Relaxed crystal structures

SrNb6O16 (Amm2), relaxed in r2SCANh:
{"group": "Amm2", "cell": {"a": 3.847, "b": 10.337, "c": 14.803}, "sites": [["Sr", "2a", 0, 0, -0.0009], ["Nb", "2b", 0.5, 0, 0.1915], ["Nb", "2b", 0.5, 0, 0.4052], ["Nb", "4e", 0.5, 0.1815, 0.8359], ["Nb", "4e", 0.5, 0.1872, 0.5828], ["O", "2a", 0, 0, 0.1744], ["O", "2a", 0, 0, 0.3954], ["O", "2b", 0.5, 0, 0.5415], ["O", "2b", 0.5, 0, 0.8857], ["O", "4d", 0, 0.1721, 0.8597], ["O", "4d", 0, 0.1859, 0.5872], ["O", "4e", 0.5, 0.124, 0.2879], ["O", "4e", 0.5, 0.1276, 0.0842], ["O", "4e", 0.5, 0.1479, 0.7143], ["O", "4e", 0.5, 0.1923, 0.4453]]}

BaNb6O16 (Amm2), relaxed in r2SCANh:
{"group": "Amm2", "cell": {"a": 3.86, "b": 10.321, "c": 15.103}, "sites": [["Ba", "2a", 0, 0, -0.0026], ["Nb", "2b", 0.5, 0, 0.1945], ["Nb", "2b", 0.5, 0, 0.4064], ["Nb", "4e", 0.5, 0.1828, 0.8278], ["Nb", "4e", 0.5, 0.1878, 0.5784], ["O", "2a", 0, 0, 0.1816], ["O", "2a", 0, 0, 0.3994], ["O", "2b", 0.5, 0, 0.5404], ["O", "2b", 0.5, 0, 0.8748], ["O", "4d", 0, 0.1775, 0.8506], ["O", "4d", 0, 0.1887, 0.5827], ["O", "4e", 0.5, 0.1225, 0.292], ["O", "4e", 0.5, 0.1275, 0.0927], ["O", "4e", 0.5, 0.1492, 0.7096], ["O", "4e", 0.5, 0.1971, 0.4464]]}

SrTa6O16 (Amm2), relaxed in r2SCANh:
{"group": "Amm2", "cell": {"a": 3.859, "b": 10.273, "c": 14.84}, "sites": [["Sr", "2a", 0, 0, -0.0011], ["Ta", "2b", 0.5, 0, 0.1889], ["Ta", "2b", 0.5, 0, 0.4039], ["Ta", "4e", 0.5, 0.1839, 0.8363], ["Ta", "4e", 0.5, 0.1852, 0.5845], ["O", "2a", 0, 0, 0.1769], ["O", "2a", 0, 0, 0.3981], ["O", "2b", 0.5, 0, 0.5416], ["O", "2b", 0.5, 0, 0.8855], ["O", "4d", 0, 0.1719, 0.8567], ["O", "4d", 0, 0.1901, 0.5824], ["O", "4e", 0.5, 0.1239, 0.2893], ["O", "4e", 0.5, 0.1262, 0.086], ["O", "4e", 0.5, 0.1482, 0.7125], ["O", "4e", 0.5, 0.194, 0.445]]}

CaNb6O16 (Amm2), relaxed in r2SCANh:
{"group": "Amm2", "cell": {"a": 3.829, "b": 10.378, "c": 14.56}, "sites": [["Ca", "2a", 0, 0, -0.0022], ["Nb", "2b", 0.5, 0, 0.1878], ["Nb", "2b", 0.5, 0, 0.4034], ["Nb", "4e", 0.5, 0.1791, 0.8405], ["Nb", "4e", 0.5, 0.1874, 0.5841], ["O", "2a", 0, 0, 0.1662], ["O", "2a", 0, 0, 0.3923], ["O", "2b", 0.5, 0, 0.5422], ["O", "2b", 0.5, 0, 0.8931], ["O", "4d", 0, 0.1677, 0.8675], ["O", "4d", 0, 0.1853, 0.5923], ["O", "4e", 0.5, 0.1248, 0.2843], ["O", "4e", 0.5, 0.1284, 0.0774], ["O", "4e", 0.5, 0.1449, 0.7179], ["O", "4e", 0.5, 0.1885, 0.4446]]}

SrNb6O16 (Cm), relaxed in r2SCANh:
{"group": "Cm", "cell": {"a": 14.778, "b": 10.252, "c": 3.925, "beta": 90.35}, "sites": [["Sr", "2a", -0.0012, 0, 0.0132], ["Nb", "2a", 0.1885, 0, 0.5411], ["Nb", "2a", 0.4027, 0, 0.5351], ["Nb", "4b", 0.8362, 0.1824, 0.5329], ["Nb", "4b", 0.5837, 0.1853, 0.5522], ["O", "2a", 0.1764, 0, 0.0047], ["O", "2a", 0.399, 0, -0.0093], ["O", "2a", 0.5413, 0, 0.4997], ["O", "2a", 0.8871, 0, 0.4998], ["O", "4b", 0.8554, 0.1707, -0.0017], ["O", "4b", 0.5821, 0.1899, 0.0078], ["O", "4b", 0.288, 0.1236, 0.5022], ["O", "4b", 0.0851, 0.127, 0.4997], ["O", "4b", 0.7123, 0.1483, 0.5061], ["O", "4b", 0.444, 0.1948, 0.5003]]}

SrTa6O16 (Cm), relaxed in r2SCANh:
{"group": "Cm", "cell": {"a": 14.828, "b": 10.267, "c": 3.869, "beta": 90.02}, "sites": [["Sr", "2a", -0.0012, 0, 0.0036], ["Ta", "2a", 0.1887, 0, 0.5063], ["Ta", "2a", 0.4039, 0, 0.4777], ["Ta", "4b", 0.8363, 0.1838, 0.5024], ["Ta", "4b", 0.5844, 0.1851, 0.5265], ["O", "2a", 0.1772, 0, 0.0018], ["O", "2a", 0.3987, 0, -0.0038], ["O", "2a", 0.5418, 0, 0.4981], ["O", "2a", 0.8857, 0, 0.5016], ["O", "4b", 0.8564, 0.1719, 0.0014], ["O", "4b", 0.5824, 0.1903, 0.0077], ["O", "4b", 0.2895, 0.1238, 0.4978], ["O", "4b", 0.086, 0.1263, 0.5014], ["O", "4b", 0.7124, 0.1482, 0.5034], ["O", "4b", 0.4451, 0.1941, 0.5006]]}
